Relaxed crystal structures

Ni2O(OH)2 (R-3m), relaxed in r2SCAN+U+rVV10:
{"group": "R-3m", "cell": {"a": 3.051, "c": 20.632}, "sites": [["Ni", "6c", 0, 0, 0.3905], ["O", "3a", 0, 0, 0], ["O", "6c", 0, 0, 0.7736], ["H", "6c", 0, 0, 0.8204]]}

Ni6O5(OH)2 (R-3m), relaxed in r2SCAN+U+rVV10:
{"group": "R-3m", "cell": {"a": 2.989, "c": 49.491}, "sites": [["Ni", "6c", 0, 0, 0.6907], ["Ni", "6c", 0, 0, 0.072], ["Ni", "6c", 0, 0, 0.4535], ["O", "3a", 0, 0, 0], ["O", "6c", 0, 0, 0.3813], ["O", "6c", 0, 0, 0.7627], ["O", "6c", 0, 0, 0.1415], ["H", "6c", 0, 0, 0.161]]}

Ni6O5F2 (R-3m), relaxed in r2SCAN+U+rVV10:
{"group": "R-3m", "cell": {"a": 2.969, "c": 48.83}, "sites": [["Ni", "6c", 0, 0, 0.6911], ["Ni", "6c", 0, 0, 0.0734], ["Ni", "6c", 0, 0, 0.4556], ["O", "3a", 0, 0, 0], ["O", "6c", 0, 0, 0.3823], ["O", "6c", 0, 0, 0.7646], ["F", "6c", 0, 0, 0.1433]]}

Ni10O9(OH)2 (P-3m1), relaxed in r2SCAN+U+rVV10:
{"group": "P-3m1", "cell": {"a": 2.974, "c": 26.111}, "sites": [["Ni", "2d", "1/3", "2/3", 0.0457], ["Ni", "2c", 0, 0, 0.137], ["Ni", "2d", "2/3", "1/3", 0.2284], ["Ni", "2d", "1/3", "2/3", 0.3197], ["Ni", "2c", 0, 0, 0.4116], ["O", "1a", 0, 0, 0], ["O", "2d", "2/3", "1/3", 0.0914], ["O", "2d", "1/3", "2/3", 0.1827], ["O", "2c", 0, 0, 0.2741], ["O", "2d", "2/3", "1/3", 0.3655], ["O", "2d", "1/3", "2/3", 0.4522], ["H", "2d", "1/3", "2/3", 0.4891]]}

Ni2O2·H2O (P-1), relaxed in r2SCAN+U+rVV10:
{"group": "P-1", "cell": {"a": 2.907, "b": 2.941, "c": 13.363, "alpha": 93.57, "beta": 95.49, "gamma": 90.3}, "sites": [["Ni", "2i", 0.1541, 0.184, 0.265], ["Ni", "2i", 0.2838, 0.2722, 0.5793], ["O", "2i", 0.1968, 0.2471, 0.0943], ["O", "2i", 0.2159, 0.2276, 0.4211], ["O", "2i", 0.3459, 0.3133, 0.7364], ["H", "2i", 0.1196, 0.7265, 0.9352], ["H", "2i", 0.2913, 0.549, 0.125]]}

Ni18O17(OH)2 (R-3m), relaxed in r2SCAN+U+rVV10:
{"group": "R-3m", "cell": {"a": 2.964, "c": 136.015}, "sites": [["Ni", "6c", 0, 0, 0.6755], ["Ni", "6c", 0, 0, 0.0264], ["Ni", "6c", 0, 0, 0.3773], ["Ni", "6c", 0, 0, 0.7282], ["Ni", "6c", 0, 0, 0.0792], ["Ni", "6c", 0, 0, 0.4301], ["Ni", "6c", 0, 0, 0.781], ["Ni", "6c", 0, 0, 0.132], ["Ni", "6c", 0, 0, 0.483], ["O", "3a", 0, 0, 0], ["O", "6c", 0, 0, 0.3509], ["O", "6c", 0, 0, 0.7019], ["O", "6c", 0, 0, 0.0528], ["O", "6c", 0, 0, 0.4037], ["O", "6c", 0, 0, 0.7546], ["O", "6c", 0, 0, 0.1056], ["O", "6c", 0, 0, 0.4565], ["O", "6c", 0, 0, 0.8074], ["O", "6c", 0, 0, 0.1575], ["H", "6c", 0, 0, 0.1645]]}

Ni14O13F2 (R-3m), relaxed in r2SCAN+U+rVV10:
{"group": "R-3m", "cell": {"a": 2.959, "c": 106.526}, "sites": [["Ni", "6c", 0, 0, 0.3446], ["Ni", "6c", 0, 0, 0.0338], ["Ni", "6c", 0, 0, 0.7229], ["Ni", "6c", 0, 0, 0.4121], ["Ni", "6c", 0, 0, 0.1013], ["Ni", "6c", 0, 0, 0.7904], ["Ni", "6c", 0, 0, 0.4796], ["O", "3a", 0, 0, 0], ["O", "6c", 0, 0, 0.6892], ["O", "6c", 0, 0, 0.3783], ["O", "6c", 0, 0, 0.0675], ["O", "6c", 0, 0, 0.7567], ["O", "6c", 0, 0, 0.4458], ["O", "6c", 0, 0, 0.135], ["F", "6c", 0, 0, 0.8226]]}

Ni6O5F2 (R-3m), relaxed in HSE06+D3:
{"group": "R-3m", "cell": {"a": 2.962, "c": 48.893}, "sites": [["Ni", "6c", 0, 0, 0.691], ["Ni", "6c", 0, 0, 0.0729], ["Ni", "6c", 0, 0, 0.4549], ["O", "3a", 0, 0, 0], ["O", "6c", 0, 0, 0.3819], ["O", "6c", 0, 0, 0.764], ["F", "6c", 0, 0, 0.1424]]}

Ni14O13F2 (P-3m1), relaxed in r2SCAN+U+rVV10:
{"group": "P-3m1", "cell": {"a": 2.959, "c": 35.464}, "sites": [["Ni", "2d", "1/3", "2/3", 0.0338], ["Ni", "2c", 0, 0, 0.1014], ["Ni", "2d", "2/3", "1/3", 0.169], ["Ni", "2d", "1/3", "2/3", 0.2365], ["Ni", "2c", 0, 0, 0.3041], ["Ni", "2d", "2/3", "1/3", 0.3717], ["Ni", "2d", "1/3", "2/3", 0.4392], ["O", "1a", 0, 0, 0], ["O", "2d", "2/3", "1/3", 0.0676], ["O", "2d", "1/3", "2/3", 0.1352], ["O", "2c", 0, 0, 0.2027], ["O", "2d", "2/3", "1/3", 0.2703], ["O", "2d", "1/3", "2/3", 0.3379], ["O", "2c", 0, 0, 0.4055], ["F", "2d", "2/3", "1/3", 0.4682]]}

Ni14O13F2 (Immm), relaxed in r2SCAN+U+rVV10:
{"group": "Immm", "cell": {"a": 14.688, "b": 2.948, "c": 12.559}, "sites": [["Ni", "4e", 0.2035, 0, 0], ["Ni", "4e", 0.4001, 0, 0], ["Ni", "4i", 0, 0, 0.3351], ["Ni", "8m", 0.2005, 0, 0.3323], ["Ni", "8m", 0.4047, 0, 0.3322], ["O", "4i", 0, 0, 0.1758], ["O", "8m", 0.198, 0, 0.1645], ["O", "8m", 0.3981, 0, 0.1652], ["O", "2c", 0.5, 0.5, 0], ["O", "4f", 0.2995, 0.5, 0], ["F", "4f", 0.1059, 0.5, 0]]}
